Relaxed surfaces of Ba2MgTeO6 (R-3m)

Miller indices refer to the conventional cell with roughly a = 5.8 Å, c = 28.7 Å. A slab's termination, or an adsorbate's site, needn't be the most stable one. Unless it was free, the lattice is the bulk crystal's, which may come from another functional.

A (1 0 -1 10) slab (20 Ba, 10 Mg, 60 O and 10 Te atoms), relaxed in r2SCAN with the first 39 atoms held:
100
Lattice="5.8216 0 0 0 19.3328 0 0 0 28.9252" pbc="T T F"
Mg 2.911 11.911 12.093
Te 2.911 7.988 12.193
Te 0 17.654 12.193
Mg 2.911 4.064 12.293
O 2.911 6.069 12.38
Ba 0 5.798 12.644
O 1.329 16.409 12.83
O 4.493 16.409 12.83
Ba 0 1.795 12.885
O 2.911 1.948 12.91
O 1.364 12.235 13.33
O 4.457 12.235 13.33
O 1.547 8.123 13.548
O 4.275 8.123 13.548
O 1.582 3.949 14.048
O 4.239 3.949 14.048
O 0 18.41 13.968
Ba 2.911 18.563 13.994
Ba 2.911 14.56 14.234
O 0 14.289 14.498
Mg 0 16.294 14.585
Te 2.911 2.704 14.685
Te 0 12.37 14.685
Mg 0 8.447 14.786
O 0 10.452 14.873
Ba 2.911 10.18 15.137
O 1.582 1.459 15.322
O 4.239 1.459 15.322
Ba 2.911 6.177 15.377
O 0 6.331 15.403
O 1.547 16.618 15.822
O 4.275 16.618 15.822
O 1.364 12.506 16.041
O 4.457 12.506 16.041
O 2.911 3.46 16.46
Ba 0 3.613 16.486
O 1.329 8.331 16.54
O 4.493 8.331 16.54
Ba 0 18.943 16.726
O 2.911 12.126 8.004
Ba 0 12.146 8.166
O 1.465 3.552 8.47
O 4.357 3.552 8.47
O 0 9.445 8.84
Ba 2.911 9.775 9.181
O 1.505 14.335 9.152
O 4.316 14.335 9.152
Ba 2.911 5.555 9.323
O 0 5.689 9.528
Te 0 3.715 9.61
Te 2.911 13.173 9.605
Mg 0 7.694 9.674
O 0 1.716 9.888
Ba 2.911 1.84 9.946
Mg 0 19.186 10.112
O 0 17.081 10.336
O 1.59 11.905 10.387
O 4.232 11.905 10.387
Ba 2.911 16.391 10.423
O 1.578 7.853 10.814
O 4.244 7.853 10.814
O 1.344 3.811 11.078
O 4.478 3.811 11.078
O 2.911 13.951 11.461
Ba 0 14.073 11.471
O 1.351 18.933 11.57
O 4.471 18.933 11.57
Ba 0 10.193 11.777
O 2.911 9.891 12.018
Mg 2.911 1.285 17.017
O 2.911 18.615 17.101
Te 0 7.102 17.166
O 2.911 14.797 17.183
Te 2.911 16.672 17.19
Mg 2.911 12.848 17.27
Ba 0 14.409 17.653
O 1.353 5.816 17.808
O 4.469 5.816 17.808
O 2.911 10.679 17.782
Ba 0 10.642 18.015
O 1.34 1.594 18.266
O 4.482 1.594 18.266
O 1.549 16.771 18.568
O 4.273 16.771 18.568
Ba 2.911 8.227 18.946
O 0 7.668 19.028
O 1.614 12.706 18.965
O 4.208 12.706 18.965
Ba 2.911 3.616 19.295
Mg 0 5.596 19.264
O 0 3.726 19.424
Mg 0 17.321 19.423
Te 2.911 11.422 19.561
Te 0 1.767 19.73
O 0 19.12 19.872
Ba 2.911 19.233 20.074
O 1.584 10.272 20.178
O 4.238 10.272 20.178
O 1.466 1.915 20.864
O 4.356 1.915 20.864

A (21-34) slab (24 Ba, 12 Mg, 72 O and 12 Te atoms), relaxed in r2SCAN with the first 50 atoms held:
120
Lattice="10.1307 0 0 3.3454 15.0348 0 0 0 28.4109" pbc="T T F"
O 10.494 8.478 12.016
O 8.821 0.82 12.132
Mg 2.47 2.832 12.15
O 6.677 2.924 12.263
Ba 6.801 14.266 12.344
Ba 8.348 10.54 12.384
O 5.126 6.847 12.464
Mg 9.334 6.94 12.578
O 2.982 8.952 12.596
O 1.31 1.293 12.711
O 11.277 10.945 12.879
Ba 9.297 3.567 13.05
O 4.217 1.928 13.144
Te 0 0 13.285
O 7.586 5.785 13.264
Te 6.738 7.517 13.285
O 5.89 9.25 13.305
O 9.259 13.106 13.425
Ba 4.179 11.468 13.519
O 2.199 4.09 13.69
O 12.166 13.742 13.858
O 10.494 6.083 13.973
Mg 4.142 8.095 13.992
O 8.35 8.188 14.105
Ba 6.675 0.769 14.226
Ba 5.128 4.494 14.185
O 6.799 12.11 14.306
Mg 11.006 12.203 14.419
O 4.655 14.215 14.438
O 2.982 6.556 14.553
O 9.605 1.173 14.721
Ba 10.969 8.83 14.891
O 5.89 7.192 14.986
Te 1.673 5.263 15.126
O 9.259 11.048 15.106
Te 8.411 12.781 15.126
O 7.562 14.513 15.146
O 7.586 3.335 15.266
Ba 2.507 1.696 15.361
O 3.871 9.353 15.531
O 10.494 3.97 15.699
O 12.166 11.346 15.815
Mg 5.815 13.358 15.833
O 10.023 13.451 15.947
Ba 6.801 9.758 16.027
O 5.126 2.339 16.147
Ba 8.348 6.032 16.067
Mg 9.334 2.431 16.261
O 2.982 4.444 16.279
O 4.655 11.82 16.395
O 7.929 12.443 7.972
Ba 5.358 0.024 8.803
O 8.724 5.476 8.789
O 5.14 11.356 8.833
O 1.272 5.692 9.088
Mg 9.243 11.426 9.152
Ba 9.755 7.941 9.412
O 11.175 15.007 9.408
Te 6.767 12.073 9.461
O 7.654 10.297 9.565
O 5.864 13.783 9.616
O 5.948 2.535 9.76
Te 10.073 4.583 9.757
Ba 0.827 0.918 9.977
O 8.94 3.075 10.008
O 2.25 8.55 10.088
O 10.546 10.585 10.231
Mg 4.294 12.478 10.388
Ba 5.099 9.219 10.475
O 8.384 12.73 10.46
O 3.421 1.54 10.65
Mg 7.65 1.554 10.551
Ba 6.701 5.064 10.584
O 1.223 3.55 10.74
O 3.036 11.113 10.977
O 9.677 5.599 11.27
O 5.978 11.696 11.276
Ba 10.996 13.399 11.311
Te 5.038 2.253 11.419
Te 11.85 9.783 11.433
O 5.855 0.507 11.469
O 4.233 4.016 11.494
O 7.574 7.807 11.544
Ba 2.53 6.182 11.635
O 3.861 13.882 11.783
O 11.287 6.416 16.628
Ba 12.619 14.116 16.776
O 7.57 1.248 16.917
O 5.949 4.756 16.941
O 7.575 12.491 16.867
Te 6.766 3.01 16.992
Te 3.299 10.515 16.978
Ba 4.152 6.899 17.099
O 9.17 8.602 17.135
O 5.472 14.699 17.141
O 12.113 9.185 17.434
O 0.45 1.713 17.671
Ba 5.103 0.199 17.827
O 8.383 3.724 17.761
Mg 4.153 3.709 17.86
Ba 10.049 11.079 17.936
O 6.764 7.568 17.951
Mg 10.855 7.82 18.023
O 4.603 9.713 18.18
O 2.768 11.748 18.323
O 2.863 2.188 18.403
Ba 10.976 4.345 18.434
Te 1.73 0.68 18.654
O 5.856 2.728 18.651
O 9.285 6.515 18.795
O 7.495 10.001 18.845
Te 8.381 8.225 18.95
O 3.974 5.291 19.003
Ba 5.393 12.357 18.998
Mg 5.906 8.872 19.259
O 3.746 14.606 19.323
Ba 6.445 5.239 19.608
O 10.008 8.942 19.578
O 6.425 14.822 19.621
O 7.22 7.855 20.439

A (10-14) slab (12 Ba, 6 Mg, 36 O and 6 Te atoms), relaxed in r2SCAN with the first 22 atoms held:
60
Lattice="5.8216 0 0 0 11.6843 0 0 0 28.1711" pbc="T T F"
O 1.364 5.427 12.024
O 4.457 5.427 12.024
Mg 0 9.475 12.323
O 0 11.652 12.668
Ba 2.911 0.095 12.757
Ba 0 2.887 12.847
O 2.911 3.015 12.936
Mg 2.911 5.192 13.281
O 1.547 9.24 13.58
O 4.275 9.24 13.58
O 2.911 6.968 14.215
Ba 0 6.61 14.338
O 1.582 4.339 14.819
O 4.239 4.339 14.819
O 1.582 1.544 14.909
O 4.239 1.544 14.909
Te 2.911 2.942 14.864
Te 2.911 8.784 14.864
Ba 0 10.957 15.39
O 2.911 10.599 15.513
O 1.547 8.328 16.147
O 4.275 8.328 16.147
O 2.228 2.375 8.284
O 3.081 8.778 8.311
Mg 2.916 6.932 8.493
Ba 2.903 0 8.707
O 0.003 0.157 8.809
Ba 5.728 8.855 8.793
Mg 0.519 2.289 9.092
O 4.448 6.324 9.446
O 1.355 6.419 9.446
O 0.028 4.021 10.101
Ba 3.036 3.666 10.219
Te 5.791 0.054 10.743
O 4.429 1.39 10.717
Te 0.008 5.846 10.715
O 1.316 1.406 10.796
O 1.293 10.308 10.764
O 4.49 10.298 10.788
O 5.801 7.69 11.361
Ba 2.9 8.086 11.375
Mg 2.934 0.675 16.452
O 2.944 2.872 16.803
Ba 5.812 3.055 16.805
Ba 2.913 5.793 17.026
O 5.819 5.861 16.966
Mg 5.817 8.104 17.428
O 1.202 0.698 17.477
O 4.319 0.304 17.864
O 5.797 9.893 18.334
Ba 2.906 9.315 18.661
Te 0.158 0.019 18.868
Te 0.002 5.773 18.859
O 1.304 7.175 18.88
O 4.537 7.188 18.896
O 1.333 4.458 19.009
O 4.474 4.48 19.015
Ba 2.941 2.34 19.512
O 5.487 1.483 19.89
O 1.66 11.306 19.907

A (01-18) slab (16 Ba, 8 Mg, 48 O and 8 Te atoms), relaxed in r2SCAN:
80
Lattice="5.8216 0 0 0 16.495 0 0 0 28.2002" pbc="T T F"
O 2.911 13.337 8.159
O 1.438 4.27 8.39
O 4.384 4.27 8.39
Ba 2.911 15.778 9.179
Mg 0 10.237 9.345
O 1.616 11.053 9.441
O 4.205 11.053 9.441
Te 2.911 4.235 9.525
Ba 0 6.094 9.6
O 2.911 2.283 9.686
Ba 0 2.48 9.709
O 2.911 6.22 9.818
Te 2.911 12.424 9.765
O 1.566 13.704 10.411
O 4.255 13.704 10.411
O 0 8.808 10.679
Ba 2.911 8.878 10.679
Mg 0 14.731 10.673
O 1.591 4.284 11.086
O 4.23 4.284 11.086
O 1.286 16.444 11.118
O 4.535 16.444 11.118
O 2.911 11.811 11.634
Mg 2.911 5.73 11.87
Ba 0 11.92 12.082
O 1.368 7.02 12.259
O 4.453 7.02 12.259
Ba 2.911 2.205 12.386
Te 0 0.137 12.562
O 0 2.05 12.582
Te 0 8.295 12.64
Ba 2.911 14.503 12.749
O 0 14.689 12.688
O 1.367 9.619 12.967
O 4.454 9.619 12.967
Ba 0 4.774 13.32
Mg 2.911 10.867 13.359
O 2.911 4.772 13.712
O 1.34 0.221 13.933
O 4.482 0.221 13.933
O 1.571 12.339 14.267
O 4.251 12.339 14.267
O 0 7.788 14.488
Mg 0 1.693 14.841
Ba 2.911 7.786 14.88
O 1.544 2.941 15.233
O 4.278 2.941 15.233
O 2.911 14.366 15.512
Ba 0 14.552 15.451
Te 2.911 4.265 15.56
O 2.911 10.51 15.618
Te 2.911 12.423 15.638
Ba 0 10.355 15.814
O 1.543 5.54 15.942
O 4.279 5.54 15.942
Ba 2.911 0.64 16.118
Mg 0 6.83 16.33
O 0 0.749 16.567
O 1.319 8.276 17.114
O 4.502 8.276 17.114
O 1.625 12.611 17.082
O 4.197 12.611 17.082
Ba 0 3.682 17.521
O 2.911 3.752 17.521
Mg 2.911 14.324 17.527
O 1.344 15.351 17.789
O 4.477 15.351 17.789
Te 0 0.136 18.436
O 0 6.34 18.382
Ba 2.911 10.081 18.492
O 0 10.278 18.514
Ba 2.911 6.466 18.6
Te 0 8.326 18.675
O 1.294 1.507 18.759
O 4.527 1.507 18.759
Mg 2.911 2.324 18.855
Ba 0 13.277 19.021
O 1.473 8.29 19.81
O 4.349 8.29 19.81
O 0 15.718 20.041
